Relaxed structures from a DFT study of atomic F adsorbed on Al-terminated RuAl(100) precovered with 9.3 Al per nm²

They can include metastable forms and reference structures, such as a clean host or a free molecule. Learned potentials proposed many of the starting structures, and made any amorphous part.

A slab (Al58FRu36), relaxed in rev-vdW-DF2 with the first 48 atoms held:
95
Lattice="10.7907 0 0 -4.1503 9.9606 0 0 0 25" pbc="T T F"
Al 0 0 6
Al 4.15 0.83 6
Al 8.3 1.66 6
Al 1.66 2.49 6
Al 5.81 3.32 6
Al -0.83 4.15 6
Al 3.32 4.98 6
Al 7.471 5.81 6
Al 0.83 6.64 6
Al 4.98 7.471 6
Al -1.66 8.3 6
Al 2.49 9.131 6
Ru 2.075 0.415 7.496
Ru 6.225 1.245 7.496
Ru -0.415 2.075 7.496
Ru 3.735 2.905 7.496
Ru 7.886 3.735 7.496
Ru 1.245 4.565 7.496
Ru 5.395 5.395 7.496
Ru -1.245 6.225 7.496
Ru 2.905 7.056 7.496
Ru 7.055 7.886 7.496
Ru 0.415 8.716 7.496
Ru 4.565 9.546 7.496
Al 0 0 8.993
Al 4.15 0.83 8.993
Al 8.3 1.66 8.993
Al 1.66 2.49 8.993
Al 5.81 3.32 8.993
Al -0.83 4.15 8.993
Al 3.32 4.98 8.993
Al 7.471 5.81 8.993
Al 0.83 6.64 8.993
Al 4.98 7.471 8.993
Al -1.66 8.3 8.993
Al 2.49 9.131 8.993
Ru 2.075 0.415 10.489
Ru 6.225 1.245 10.489
Ru -0.415 2.075 10.489
Ru 3.735 2.905 10.489
Ru 7.886 3.735 10.489
Ru 1.245 4.565 10.489
Ru 5.395 5.395 10.489
Ru -1.245 6.225 10.489
Ru 2.905 7.056 10.489
Ru 7.055 7.886 10.489
Ru 0.415 8.716 10.489
Ru 4.565 9.546 10.489
Al 8.315 1.65 11.936
Al 4.135 0.836 11.97
Al 1.664 2.482 11.983
Al 5.782 3.339 11.965
Al -0.817 4.156 11.955
Al 3.316 4.983 11.983
Al 7.459 5.822 11.97
Al 0.835 6.637 11.972
Al 4.989 7.47 11.983
Al -1.672 8.309 11.992
Al 2.49 9.117 11.955
Al -4.125 9.944 11.969
Ru 6.264 1.251 13.451
Ru -0.423 2.079 13.474
Ru 7.895 3.697 13.451
Ru 1.23 4.561 13.541
Ru -1.245 6.195 13.511
Ru 2.904 7.071 13.541
Ru 0.443 8.727 13.511
Ru 4.558 9.552 13.474
Ru 2.073 0.419 13.619
Ru 3.7 2.904 13.553
Ru 5.383 5.428 13.553
Ru 7.05 7.886 13.618
Al 5.817 3.316 14.748
Al 10.713 0.051 14.768
Al 4.247 0.849 14.759
Al -0.857 4.086 14.846
Al 3.309 4.988 14.835
Al 7.491 5.714 14.759
Al 0.815 6.651 14.807
Al -1.593 8.256 14.794
Al 2.539 9.18 14.845
Al 8.324 1.645 14.851
Al 1.579 2.506 14.905
Al 4.934 7.539 14.905
Al 2.344 0.402 16.639
Al 7.171 7.643 16.64
Al 6.183 1.365 16.709
Al 3.723 2.893 16.687
Al 7.758 3.728 16.709
Al 5.402 5.412 16.687
Al -1.283 6.14 16.67
Al 0.479 8.783 16.67
Al 1.239 4.684 16.762
Al 2.793 7.015 16.761
F -3.345 9.424 17.337

A slab (Al58FRu36), relaxed in rev-vdW-DF2 with the first 48 atoms held:
95
Lattice="10.7907 0 0 -4.1503 9.9606 0 0 0 25" pbc="T T F"
Al 0 0 6
Al 4.15 0.83 6
Al 8.3 1.66 6
Al 1.66 2.49 6
Al 5.81 3.32 6
Al -0.83 4.15 6
Al 3.32 4.98 6
Al 7.471 5.81 6
Al 0.83 6.64 6
Al 4.98 7.471 6
Al -1.66 8.3 6
Al 2.49 9.131 6
Ru 2.075 0.415 7.496
Ru 6.225 1.245 7.496
Ru -0.415 2.075 7.496
Ru 3.735 2.905 7.496
Ru 7.886 3.735 7.496
Ru 1.245 4.565 7.496
Ru 5.395 5.395 7.496
Ru -1.245 6.225 7.496
Ru 2.905 7.056 7.496
Ru 7.055 7.886 7.496
Ru 0.415 8.716 7.496
Ru 4.565 9.546 7.496
Al 0 0 8.993
Al 4.15 0.83 8.993
Al 8.3 1.66 8.993
Al 1.66 2.49 8.993
Al 5.81 3.32 8.993
Al -0.83 4.15 8.993
Al 3.32 4.98 8.993
Al 7.471 5.81 8.993
Al 0.83 6.64 8.993
Al 4.98 7.471 8.993
Al -1.66 8.3 8.993
Al 2.49 9.131 8.993
Ru 2.075 0.415 10.489
Ru 6.225 1.245 10.489
Ru -0.415 2.075 10.489
Ru 3.735 2.905 10.489
Ru 7.886 3.735 10.489
Ru 1.245 4.565 10.489
Ru 5.395 5.395 10.489
Ru -1.245 6.225 10.489
Ru 2.905 7.056 10.489
Ru 7.055 7.886 10.489
Ru 0.415 8.716 10.489
Ru 4.565 9.546 10.489
Al 4.152 0.836 11.974
Al 8.296 1.655 11.971
Al 1.652 2.497 11.978
Al 5.8 3.319 11.976
Al -0.821 4.145 11.978
Al 3.313 4.969 11.972
Al 7.476 5.814 11.974
Al 0.822 6.63 11.972
Al 4.997 7.484 11.968
Al -1.658 8.291 11.976
Al 2.497 9.152 11.968
Al 6.637 9.954 11.971
Ru 2.916 7.072 13.449
Ru 2.057 0.411 13.507
Ru 6.239 1.242 13.541
Ru -0.426 2.059 13.502
Ru 3.701 2.91 13.539
Ru 7.889 3.716 13.507
Ru 5.383 5.431 13.516
Ru -1.228 6.195 13.539
Ru 7.047 7.897 13.541
Ru 0.453 8.718 13.516
Ru 4.566 9.547 13.517
Ru 1.246 4.568 13.573
Al 4.136 0.828 14.777
Al 5.786 3.347 14.765
Al 3.333 5.026 14.831
Al 7.474 5.797 14.777
Al 0.868 6.671 14.831
Al -1.626 8.288 14.764
Al 10.763 0.018 14.88
Al 8.328 1.641 14.88
Al 1.599 2.453 14.875
Al -0.842 4.079 14.875
Al 4.943 7.514 14.896
Al 2.545 9.113 14.896
Al 2.138 0.287 16.706
Al 6.132 1.343 16.681
Al 3.69 2.879 16.676
Al 7.743 3.743 16.706
Al 1.272 4.606 16.668
Al 5.442 5.431 16.653
Al -1.251 6.174 16.675
Al 7.183 7.838 16.681
Al 0.43 8.772 16.653
Al 2.837 6.949 16.923
F 3.022 7.234 18.573

A slab (Al58FRu36), relaxed in rev-vdW-DF2 with the first 48 atoms held:
95
Lattice="10.7907 0 0 -4.1503 9.9606 0 0 0 25" pbc="T T F"
Al 0 0 6
Al 4.15 0.83 6
Al 8.3 1.66 6
Al 1.66 2.49 6
Al 5.81 3.32 6
Al -0.83 4.15 6
Al 3.32 4.98 6
Al 7.471 5.81 6
Al 0.83 6.64 6
Al 4.98 7.471 6
Al -1.66 8.3 6
Al 2.49 9.131 6
Ru 2.075 0.415 7.496
Ru 6.225 1.245 7.496
Ru -0.415 2.075 7.496
Ru 3.735 2.905 7.496
Ru 7.886 3.735 7.496
Ru 1.245 4.565 7.496
Ru 5.395 5.395 7.496
Ru -1.245 6.225 7.496
Ru 2.905 7.056 7.496
Ru 7.055 7.886 7.496
Ru 0.415 8.716 7.496
Ru 4.565 9.546 7.496
Al 0 0 8.993
Al 4.15 0.83 8.993
Al 8.3 1.66 8.993
Al 1.66 2.49 8.993
Al 5.81 3.32 8.993
Al -0.83 4.15 8.993
Al 3.32 4.98 8.993
Al 7.471 5.81 8.993
Al 0.83 6.64 8.993
Al 4.98 7.471 8.993
Al -1.66 8.3 8.993
Al 2.49 9.131 8.993
Ru 2.075 0.415 10.489
Ru 6.225 1.245 10.489
Ru -0.415 2.075 10.489
Ru 3.735 2.905 10.489
Ru 7.886 3.735 10.489
Ru 1.245 4.565 10.489
Ru 5.395 5.395 10.489
Ru -1.245 6.225 10.489
Ru 2.905 7.056 10.489
Ru 7.055 7.886 10.489
Ru 0.415 8.716 10.489
Ru 4.565 9.546 10.489
Al 0.005 0.005 11.97
Al 4.149 0.824 11.975
Al 8.303 1.667 11.97
Al 1.655 2.468 11.967
Al 5.808 3.33 11.977
Al -0.848 4.137 11.967
Al 3.33 4.991 11.972
Al 7.465 5.806 11.974
Al 0.836 6.653 11.972
Al 4.972 7.476 11.978
Al -1.65 8.302 11.977
Al 2.498 9.125 11.978
Ru 1.234 4.549 13.445
Ru 2.061 0.418 13.542
Ru 6.244 1.249 13.508
Ru -0.416 2.074 13.514
Ru 3.697 2.903 13.518
Ru 7.894 3.724 13.542
Ru 5.378 5.426 13.54
Ru -1.232 6.189 13.517
Ru 7.052 7.904 13.507
Ru 0.45 8.711 13.54
Ru 4.576 9.562 13.501
Ru 2.904 7.054 13.57
Al 4.164 0.831 14.778
Al 5.776 3.333 14.766
Al 3.281 4.952 14.83
Al 7.467 5.824 14.778
Al 0.819 6.593 14.83
Al -1.635 8.274 14.766
Al 10.763 0.019 14.879
Al 8.329 1.642 14.879
Al 1.602 2.509 14.896
Al -0.79 4.105 14.896
Al 4.991 7.542 14.874
Al 2.552 9.168 14.875
Al 2.169 0.316 16.682
Al 6.162 1.374 16.705
Al 3.718 2.85 16.652
Al 7.759 3.784 16.682
Al 5.401 5.449 16.676
Al -1.288 6.188 16.653
Al 2.878 7.014 16.667
Al 7.199 7.877 16.705
Al 0.462 8.74 16.677
Al 1.315 4.666 16.922
F 1.118 4.375 18.57

A slab (Al58FRu36), relaxed in rev-vdW-DF2 with the first 48 atoms held:
95
Lattice="10.7907 0 0 -4.1503 9.9606 0 0 0 25" pbc="T T F"
Al 0 0 6
Al 4.15 0.83 6
Al 8.3 1.66 6
Al 1.66 2.49 6
Al 5.81 3.32 6
Al -0.83 4.15 6
Al 3.32 4.98 6
Al 7.471 5.81 6
Al 0.83 6.64 6
Al 4.98 7.471 6
Al -1.66 8.3 6
Al 2.49 9.131 6
Ru 2.075 0.415 7.496
Ru 6.225 1.245 7.496
Ru -0.415 2.075 7.496
Ru 3.735 2.905 7.496
Ru 7.886 3.735 7.496
Ru 1.245 4.565 7.496
Ru 5.395 5.395 7.496
Ru -1.245 6.225 7.496
Ru 2.905 7.056 7.496
Ru 7.055 7.886 7.496
Ru 0.415 8.716 7.496
Ru 4.565 9.546 7.496
Al 0 0 8.993
Al 4.15 0.83 8.993
Al 8.3 1.66 8.993
Al 1.66 2.49 8.993
Al 5.81 3.32 8.993
Al -0.83 4.15 8.993
Al 3.32 4.98 8.993
Al 7.471 5.81 8.993
Al 0.83 6.64 8.993
Al 4.98 7.471 8.993
Al -1.66 8.3 8.993
Al 2.49 9.131 8.993
Ru 2.075 0.415 10.489
Ru 6.225 1.245 10.489
Ru -0.415 2.075 10.489
Ru 3.735 2.905 10.489
Ru 7.886 3.735 10.489
Ru 1.245 4.565 10.489
Ru 5.395 5.395 10.489
Ru -1.245 6.225 10.489
Ru 2.905 7.056 10.489
Ru 7.055 7.886 10.489
Ru 0.415 8.716 10.489
Ru 4.565 9.546 10.489
Al 4.159 0.832 11.974
Al 8.29 1.651 11.973
Al 1.655 2.497 11.974
Al 5.804 3.307 11.973
Al -0.817 4.151 11.98
Al 3.292 4.98 11.973
Al 7.494 5.816 11.966
Al 0.833 6.628 11.986
Al 4.971 7.506 11.967
Al -1.656 8.285 11.976
Al 2.5 9.142 11.987
Al 6.637 9.948 11.97
Ru 5.388 5.436 13.414
Ru 2.059 0.404 13.494
Ru -0.424 2.061 13.483
Ru 3.709 2.901 13.528
Ru 7.885 3.72 13.507
Ru 7.045 7.883 13.544
Ru 0.447 8.72 13.514
Ru 4.572 9.555 13.525
Ru 6.234 1.275 13.569
Ru 1.255 4.554 13.576
Ru -1.248 6.185 13.551
Ru 2.921 7.063 13.554
Al 4.131 0.817 14.785
Al 5.77 3.431 14.803
Al 3.397 4.988 14.838
Al 7.419 5.779 14.808
Al 0.824 6.653 14.819
Al -1.627 8.287 14.769
Al 10.769 0.024 14.873
Al 8.345 1.645 14.885
Al 1.595 2.443 14.862
Al -0.828 4.074 14.873
Al 4.982 7.501 14.902
Al 2.538 9.158 14.88
Al 7.8 3.729 16.645
Al 7.203 7.884 16.647
Al 2.138 0.299 16.686
Al 6.125 1.432 16.664
Al 3.651 2.842 16.651
Al 1.344 4.635 16.696
Al -1.254 6.168 16.673
Al 2.847 7.011 16.691
Al 0.45 8.738 16.705
Al 5.434 5.605 16.918
F 5.401 5.246 18.569

A slab (Al58FRu36), relaxed in rev-vdW-DF2 with the first 48 atoms held:
95
Lattice="10.7907 0 0 -4.1503 9.9606 0 0 0 25" pbc="T T F"
Al 0 0 6
Al 4.15 0.83 6
Al 8.3 1.66 6
Al 1.66 2.49 6
Al 5.81 3.32 6
Al -0.83 4.15 6
Al 3.32 4.98 6
Al 7.471 5.81 6
Al 0.83 6.64 6
Al 4.98 7.471 6
Al -1.66 8.3 6
Al 2.49 9.131 6
Ru 2.075 0.415 7.496
Ru 6.225 1.245 7.496
Ru -0.415 2.075 7.496
Ru 3.735 2.905 7.496
Ru 7.886 3.735 7.496
Ru 1.245 4.565 7.496
Ru 5.395 5.395 7.496
Ru -1.245 6.225 7.496
Ru 2.905 7.056 7.496
Ru 7.055 7.886 7.496
Ru 0.415 8.716 7.496
Ru 4.565 9.546 7.496
Al 0 0 8.993
Al 4.15 0.83 8.993
Al 8.3 1.66 8.993
Al 1.66 2.49 8.993
Al 5.81 3.32 8.993
Al -0.83 4.15 8.993
Al 3.32 4.98 8.993
Al 7.471 5.81 8.993
Al 0.83 6.64 8.993
Al 4.98 7.471 8.993
Al -1.66 8.3 8.993
Al 2.49 9.131 8.993
Ru 2.075 0.415 10.489
Ru 6.225 1.245 10.489
Ru -0.415 2.075 10.489
Ru 3.735 2.905 10.489
Ru 7.886 3.735 10.489
Ru 1.245 4.565 10.489
Ru 5.395 5.395 10.489
Ru -1.245 6.225 10.489
Ru 2.905 7.056 10.489
Ru 7.055 7.886 10.489
Ru 0.415 8.716 10.489
Ru 4.565 9.546 10.489
Al -0.005 0.025 11.961
Al 4.151 0.824 11.97
Al 8.299 1.668 11.983
Al 1.645 2.485 11.974
Al 5.812 3.322 11.975
Al -0.834 4.136 11.982
Al 3.313 4.989 11.972
Al 7.477 5.792 11.968
Al 0.838 6.64 11.981
Al 4.954 7.478 11.967
Al -1.631 8.297 11.969
Al 2.503 9.128 11.984
Ru 7.049 7.907 13.415
Ru 2.057 0.401 13.529
Ru 6.241 1.244 13.526
Ru -0.425 2.054 13.526
Ru 3.703 2.892 13.501
Ru 1.235 4.555 13.525
Ru 5.394 5.429 13.509
Ru -1.251 6.195 13.538
Ru 0.445 8.718 13.53
Ru 4.589 9.552 13.528
Ru 7.885 3.741 13.56
Ru 2.926 7.071 13.561
Al 4.147 0.829 14.787
Al 5.765 3.338 14.76
Al 3.321 4.964 14.791
Al 7.441 5.89 14.821
Al 0.83 6.64 14.808
Al -1.671 8.273 14.774
Al 8.324 1.643 14.887
Al 1.61 2.473 14.868
Al -0.816 4.084 14.887
Al 5.039 7.526 14.898
Al 2.549 9.154 14.89
Al 6.631 9.939 14.915
Al 2.158 0.33 16.649
Al 5.348 5.399 16.646
Al -1.22 6.165 16.642
Al 6.138 1.379 16.709
Al 3.695 2.887 16.678
Al 7.727 3.805 16.671
Al 1.311 4.651 16.745
Al 2.902 6.98 16.71
Al 0.452 8.724 16.675
Al 7.275 7.917 16.945
F 6.88 7.793 18.579
